Relaxed structures from a DFT study of these cases:
- bulk polar (Pca21) Hf0.5Zr0.5O2; ordered alloy, stress-free
- bulk bcc Mo; stress-free
- a shorted capacitor of polar (Pca21) Hf0.5Zr0.5O2 (001) between Mo(110) electrodes; 8 cation planes thick, ordered alloy, bcc Mo strained to fit the film, abrupt single-domain model

They can include metastable forms, forms that only their symmetry keeps from distorting, and reference structures, such as a clean host or a free molecule. Many lattices were held, and may come from another functional. Learned potentials proposed many of the starting structures, and made any amorphous part.

A periodic stack of film and electrode (24 Hf, 55 Mo, 95 O and 24 Zr atoms), relaxed in r2SCAN+rVV10 with its third lattice vector free:
198
Lattice="5.2453 0 0 0.0046 15.1053 0 1.4738 2.6433 31.6394" pbc="T T T"
Hf 5.123 4.997 0.04
O 0.805 1.576 0.586
O 3.41 5.985 0.632
O 3.409 11.031 0.652
O 0.781 11.619 0.734
O 3.485 0.974 0.78
O 0.839 6.587 0.813
O 1.436 3.95 1.078
O 4.029 8.585 1.135
O 4.069 3.602 1.194
O 1.389 9.067 1.152
O 4.029 13.617 1.168
O 1.386 14.106 1.17
Hf 0.182 2.562 2.416
Zr 2.768 4.99 2.438
Zr 2.793 10.039 2.431
Hf 0.182 12.682 2.449
Hf 0.181 7.682 2.467
Zr 2.808 15.01 2.486
O 4.564 0.935 3.231
O 1.927 1.614 3.152
O 4.534 5.99 3.165
O 1.914 6.664 3.216
O 4.56 11.017 3.199
O 1.938 11.713 3.189
O 1.181 3.966 3.65
O 3.827 3.617 3.694
O 3.855 8.656 3.7
O 1.223 9.039 3.711
O 3.875 13.663 3.728
O 1.224 14.05 3.726
Hf 5.082 4.97 4.944
Zr 2.468 2.605 4.985
Zr 2.471 7.657 4.995
Hf 5.089 9.997 4.987
Zr 2.472 12.68 5.01
Hf 5.095 15.014 5.003
O 3.323 0.897 5.694
O 0.704 1.602 5.717
O 3.339 5.946 5.679
O 0.697 6.659 5.698
O 3.341 10.978 5.703
O 0.709 11.683 5.727
O 4.05 3.599 6.218
O 1.391 4.002 6.203
O 4.051 8.631 6.253
O 1.404 9.025 6.252
O 4.05 13.662 6.263
O 1.41 14.055 6.261
Hf 5.409 2.634 7.475
Zr 2.804 4.956 7.497
Hf 5.431 7.649 7.51
Zr 2.807 10 7.527
Hf 5.438 12.698 7.526
Zr 2.799 15.05 7.539
O 4.58 0.944 8.201
O 4.58 5.945 8.204
O 1.945 6.665 8.2
O 1.946 11.715 8.236
O 4.571 11.008 8.254
O 3.863 3.594 8.756
O 1.229 3.92 8.753
O 3.879 8.627 8.784
O 1.24 9.021 8.78
O 3.893 13.675 8.776
O 1.255 14.091 8.772
Zr 2.465 2.621 10.048
Hf 5.091 4.948 10.025
Zr 2.473 7.631 10.049
Hf 5.112 9.986 10.039
Hf 5.117 15.049 10.036
Zr 2.507 12.692 10.06
O 3.301 15.959 10.629
O 0.686 1.666 10.69
O 3.329 5.915 10.694
O 0.682 6.681 10.708
O 3.382 10.988 10.784
O 0.738 11.667 10.791
O 4.044 3.584 11.296
O 1.387 4.03 11.294
O 4.063 8.634 11.32
O 1.417 9.028 11.32
O 4.077 13.654 11.305
O 1.422 14.058 11.294
Zr 2.83 15.08 12.549
Hf 5.451 2.658 12.561
Zr 2.824 4.96 12.577
Hf 5.448 7.647 12.565
Zr 2.828 9.981 12.577
Hf 5.472 12.704 12.57
O 2.006 1.729 13.123
O 4.656 15.984 13.125
O 4.613 5.93 13.197
O 1.994 6.74 13.158
O 1.987 11.714 13.253
O 4.531 11.079 13.499
O 3.91 3.566 13.832
O 1.26 4.038 13.84
O 3.955 13.678 13.817
O 1.308 14.062 13.804
O 3.914 8.639 13.856
O 1.27 9.052 13.874
Hf 5.1 15.079 15.028
Zr 2.428 2.661 15.102
Hf 5.051 4.955 15.097
Zr 2.439 7.573 15.096
Hf 5.116 9.916 15.14
Zr 2.61 12.696 15.054
O 3.262 15.963 15.503
O 5.881 1.708 15.565
O 3.223 5.823 15.579
O 5.862 6.716 15.675
O 1.077 11.499 15.78
O 1.404 13.975 16.232
O 3.848 11.237 16.341
O 3.95 3.542 16.394
O 1.243 4.063 16.408
O 3.936 8.621 16.359
O 4.046 13.757 16.414
O 1.355 8.96 16.496
Hf 5.485 12.59 17.342
Zr 2.739 15.156 17.516
Hf 5.386 2.622 17.582
Hf 5.337 7.666 17.646
Zr 2.782 4.788 17.679
Zr 2.803 9.905 17.674
O 2.054 1.937 17.831
O 4.632 15.904 17.932
O 4.123 6.176 18.055
O 1.485 6.325 18.416
O 1.689 11.454 18.405
O 1.192 14.011 18.653
Mo 2.043 2.266 19.982
Mo 5.96 10.308 20.044
Mo 4.761 15.943 20.041
Mo 1.45 4.925 20.141
Mo 1.33 7.673 20.14
Mo 3.054 11.804 20.138
Mo 4.369 3.56 20.163
Mo 4.034 6.295 20.17
Mo 3.709 9.009 20.16
Mo 5.29 13.143 20.277
Mo 2.446 14.537 20.286
Mo 5.866 2.854 22.249
Mo 2.986 4.238 22.283
Mo 5.409 5.623 22.29
Mo 2.552 6.983 22.307
Mo 4.965 8.348 22.309
Mo 2.085 9.742 22.279
Mo 4.483 11.075 22.291
Mo 1.584 12.427 22.293
Mo 3.958 13.845 22.305
Mo 1.069 15.255 22.274
Mo 3.46 16.618 22.253
Mo 2.046 2.193 24.44
Mo 4.892 15.924 24.444
Mo 4.425 3.552 24.458
Mo 1.57 4.904 24.469
Mo 3.976 6.287 24.479
Mo 6.378 7.675 24.475
Mo 3.502 9.035 24.495
Mo 5.881 10.394 24.483
Mo 3.028 11.772 24.473
Mo 5.403 13.149 24.469
Mo 2.511 14.532 24.459
Mo 2.511 6.936 26.643
Mo 3.947 13.83 26.616
Mo 6.37 15.221 26.612
Mo 3.49 16.578 26.611
Mo 5.846 2.872 26.655
Mo 3.001 4.246 26.669
Mo 5.391 5.571 26.681
Mo 4.896 8.322 26.674
Mo 2.074 9.76 26.706
Mo 4.439 11.107 26.689
Mo 1.56 12.461 26.697
Mo 3.588 8.984 28.703
Mo 5.357 13.241 28.744
Mo 4.887 15.798 28.66
Mo 2.148 17.322 28.665
Mo 6.398 7.661 28.757
Mo 4.472 3.44 28.899
Mo 1.418 4.765 28.926
Mo 3.902 6.165 28.852
Mo 5.86 10.291 28.925
Mo 3.016 11.953 28.876
Mo 2.456 14.514 28.866
O 2.818 7.617 30.12
O 5.614 6.348 30.25
O 4.861 11.825 30.244
O 2.185 16.096 30.378
O 4.784 16.961 30.413
O 2.109 10.978 30.459
Hf 6.535 17.629 31.538
Zr 4.056 5.174 31.609
Zr 3.918 10.292 31.555
Hf 6.548 12.643 31.577
Zr 3.901 15.349 31.559
